Relaxed structures: P63/mmc BN(0001) on P312 SrGeTeO6(11-22)

12 cells of BN(0001) on 1 of SrGeTeO6(11-22), with [1-210] along [11-2-3]; the film is strained by +1.2% and −1.4% in the plane and +0.4% along its normal. The learned potential PET-MAD placed the film on the substrate, for up to three pairs of terminations. DFT then relaxed up to 6 Å on each side of the interface, with the rest of the substrate held and the rest of the film rigid, and the same atoms of each slab alone.

The strained slab of P63/mmc BN(0001) alone (72 B and 72 N atoms), relaxed in r2SCAN+rVV10:
144
Lattice="7.4032 0 0 0 8.7767 0 0 0 30.24" pbc="T T F"
B 1.192 0.053 6.811
B 3.659 0.053 6.81
B 6.127 0.053 6.811
N 1.192 1.508 6.811
N 3.659 1.508 6.811
N 6.127 1.508 6.811
B 2.426 2.247 6.811
B 4.893 2.246 6.811
B 7.361 2.247 6.811
N 2.426 3.703 6.811
N 4.893 3.702 6.811
N 7.361 3.702 6.811
B 1.192 4.441 6.811
B 3.66 4.441 6.811
B 6.127 4.441 6.811
N 1.192 5.897 6.811
N 3.659 5.897 6.811
N 6.128 5.897 6.811
B 2.426 6.636 6.811
B 4.894 6.636 6.811
B 7.361 6.635 6.811
N 2.426 8.091 6.811
N 4.893 8.091 6.811
N 7.361 8.091 6.811
N 1.176 0.066 10.142
N 3.644 0.067 10.142
N 6.112 0.066 10.142
B 1.176 1.521 10.143
B 3.644 1.522 10.142
B 6.112 1.521 10.143
N 2.41 2.26 10.142
N 4.878 2.26 10.142
N 7.346 2.26 10.142
B 2.41 3.716 10.142
B 4.878 3.716 10.143
B 7.346 3.715 10.142
N 1.176 4.455 10.142
N 3.644 4.454 10.142
N 6.111 4.455 10.142
B 1.176 5.91 10.142
B 3.644 5.91 10.143
B 6.111 5.91 10.143
N 2.41 6.649 10.142
N 4.877 6.649 10.142
N 7.345 6.649 10.142
B 2.41 8.104 10.143
B 4.878 8.104 10.142
B 7.346 8.104 10.143
B 1.18 0.065 13.502
B 3.647 0.065 13.502
B 6.115 0.065 13.502
N 1.18 1.52 13.502
N 3.648 1.52 13.502
N 6.115 1.52 13.502
B 2.414 2.259 13.502
B 4.881 2.259 13.502
B 7.349 2.259 13.502
N 2.414 3.714 13.502
N 4.881 3.714 13.502
N 7.349 3.714 13.502
B 1.18 4.453 13.502
B 3.647 4.453 13.502
B 6.115 4.453 13.502
N 1.18 5.908 13.502
N 3.648 5.908 13.502
N 6.115 5.908 13.502
B 2.414 6.647 13.502
B 4.881 6.647 13.502
B 7.349 6.647 13.502
N 2.414 8.102 13.502
N 4.881 8.102 13.502
N 7.349 8.102 13.502
N 1.176 0.067 16.749
N 3.644 0.067 16.749
N 6.111 0.067 16.749
B 1.176 1.522 16.749
B 3.644 1.522 16.749
B 6.112 1.522 16.749
N 2.41 2.261 16.749
N 4.878 2.261 16.749
N 7.345 2.261 16.749
B 2.41 3.716 16.749
B 4.878 3.716 16.749
B 7.346 3.716 16.749
N 1.176 4.455 16.749
N 3.644 4.455 16.749
N 6.111 4.455 16.749
B 1.176 5.91 16.749
B 3.644 5.91 16.749
B 6.112 5.91 16.749
N 2.41 6.649 16.749
N 4.878 6.649 16.749
N 7.345 6.649 16.749
B 2.41 8.104 16.749
B 4.878 8.104 16.749
B 7.346 8.104 16.749
B 1.184 0.05 20.106
B 3.652 0.05 20.106
B 6.12 0.05 20.106
N 1.184 1.505 20.104
N 3.652 1.505 20.104
N 6.119 1.505 20.104
B 2.418 2.244 20.106
B 4.886 2.244 20.106
B 7.354 2.244 20.106
N 2.418 3.699 20.104
N 4.886 3.699 20.104
N 7.353 3.699 20.104
B 1.184 4.439 20.106
B 3.652 4.439 20.106
B 6.12 4.439 20.106
N 1.184 5.893 20.104
N 3.652 5.893 20.104
N 6.119 5.893 20.104
B 2.418 6.633 20.106
B 4.886 6.633 20.106
B 7.354 6.633 20.106
N 2.418 8.088 20.104
N 4.886 8.088 20.104
N 7.353 8.088 20.104
N 1.189 0.081 23.428
N 3.656 0.081 23.428
N 6.124 0.081 23.428
B 1.189 1.537 23.43
B 3.657 1.537 23.43
B 6.125 1.537 23.43
N 2.422 2.276 23.428
N 4.89 2.276 23.428
N 7.358 2.276 23.428
B 2.423 3.731 23.43
B 4.891 3.731 23.43
B 7.358 3.731 23.43
N 1.189 4.47 23.428
N 3.656 4.47 23.428
N 6.124 4.47 23.428
B 1.189 5.925 23.43
B 3.657 5.925 23.43
B 6.125 5.925 23.43
N 2.422 6.664 23.428
N 4.89 6.664 23.428
N 7.358 6.664 23.428
B 2.423 8.119 23.43
B 4.891 8.119 23.43
B 7.358 8.119 23.43
